Relaxed surfaces of In2BiAs (I-42d)

Miller indices refer to the conventional cell with roughly a = 6.5 Å, c = 12.9 Å. A slab's termination, or an adsorbate's site, needn't be the most stable one. Unless it was free, the lattice is the bulk crystal's, which may come from another functional.

A (001) slab with OH added as an adsorbate (4 As, 4 Bi, 1 H, 8 In and 1 O atoms, net moment 0.8 μB), relaxed in RPBE with the first 11 atoms held:
18
Lattice="6.6137 0 0 0 6.6137 0 0 0 27.546" pbc="T T F"
In 1.643 4.791 7.338
Bi 6.363 0.28 7.383
As 3.545 3.106 7.628
In 1.836 1.614 9.23
In 4.822 4.984 9.242
Bi 0.006 3.294 10.899
As 3.3 6.599 10.884
In 4.942 1.451 12.515
In 1.635 5.162 12.531
Bi 3.313 3.32 14.147
As 6.607 0.015 14.162
In 5.198 4.997 15.803
In 1.379 1.674 15.855
As 0.174 3.512 17.408
Bi 3.117 6.349 17.534
In 4.54 2.276 18.052
O 3.438 3.88 18.892
H 2.51 3.628 19.051

A (001) slab with OH added as an adsorbate (4 As, 4 Bi, 1 H, 8 In and 1 O atoms), relaxed in RPBE with the first 11 atoms held:
18
Lattice="6.6137 0 0 0 6.6137 0 0 0 27.546" pbc="T T F"
In 1.643 4.791 7.338
Bi 6.363 0.28 7.383
As 3.545 3.106 7.628
In 1.836 1.614 9.23
In 4.822 4.984 9.242
Bi 0.006 3.294 10.899
As 3.3 6.599 10.884
In 4.942 1.451 12.515
In 1.635 5.162 12.531
Bi 3.313 3.32 14.147
As 6.607 0.015 14.162
In 1.42 1.69 15.702
In 5.447 4.744 15.818
O 4.972 6.062 17.591
As 0.165 3.138 17.83
In 4.587 1.648 17.996
H 5.418 5.6 18.326
Bi 1.867 0.8 18.462

A (001) slab with OH added as an adsorbate (4 As, 4 Bi, 1 H, 8 In and 1 O atoms, net moment 0.2 μB), relaxed in RPBE with the first 11 atoms held:
18
Lattice="6.6137 0 0 0 6.6137 0 0 0 27.546" pbc="T T F"
In 1.643 4.791 7.338
Bi 6.363 0.28 7.383
As 3.545 3.106 7.628
In 1.836 1.614 9.23
In 4.822 4.984 9.242
Bi 0.006 3.294 10.899
As 3.3 6.599 10.884
In 4.942 1.451 12.515
In 1.635 5.162 12.531
Bi 3.313 3.32 14.147
As 6.607 0.015 14.162
In 1.459 1.632 15.849
In 5.175 4.984 15.841
As 0.196 3.477 17.382
Bi 3.142 6.424 17.563
In 4.78 2.116 18.479
O 4.263 3.088 20.203
H 3.527 2.651 20.663

A (001) slab with OH added as an adsorbate (4 As, 4 Bi, 1 H, 8 In and 1 O atoms, net moment 0.2 μB), relaxed in RPBE with the first 11 atoms held:
18
Lattice="6.6137 0 0 0 6.6137 0 0 0 27.546" pbc="T T F"
In 1.643 4.791 7.338
Bi 6.363 0.28 7.383
As 3.545 3.106 7.628
In 1.836 1.614 9.23
In 4.822 4.984 9.242
Bi 0.006 3.294 10.899
As 3.3 6.599 10.884
In 4.942 1.451 12.515
In 1.635 5.162 12.531
Bi 3.313 3.32 14.147
As 6.607 0.015 14.162
In 1.221 1.844 15.754
In 5.195 5.007 15.804
H 1.252 5.971 17.06
O 1.779 0.17 17.233
As 0.25 3.599 17.497
In 4.474 2.403 17.824
Bi 3.668 6.041 18.186

A (001) slab (4 As, 4 Bi and 8 In atoms), relaxed in RPBE with the first 11 atoms held:
16
Lattice="6.6137 0 0 0 6.6137 0 0 0 27.546" pbc="T T F"
In 1.643 4.791 7.338
Bi 6.363 0.28 7.383
As 3.545 3.106 7.628
In 1.836 1.614 9.23
In 4.822 4.984 9.242
Bi 0.006 3.294 10.899
As 3.3 6.599 10.884
In 4.942 1.451 12.515
In 1.635 5.162 12.531
Bi 3.313 3.32 14.147
As 6.607 0.015 14.162
In 1.52 1.622 15.801
In 5.156 4.983 15.813
As 0.246 3.496 17.423
In 4.96 1.82 17.708
Bi 3.075 6.335 17.656
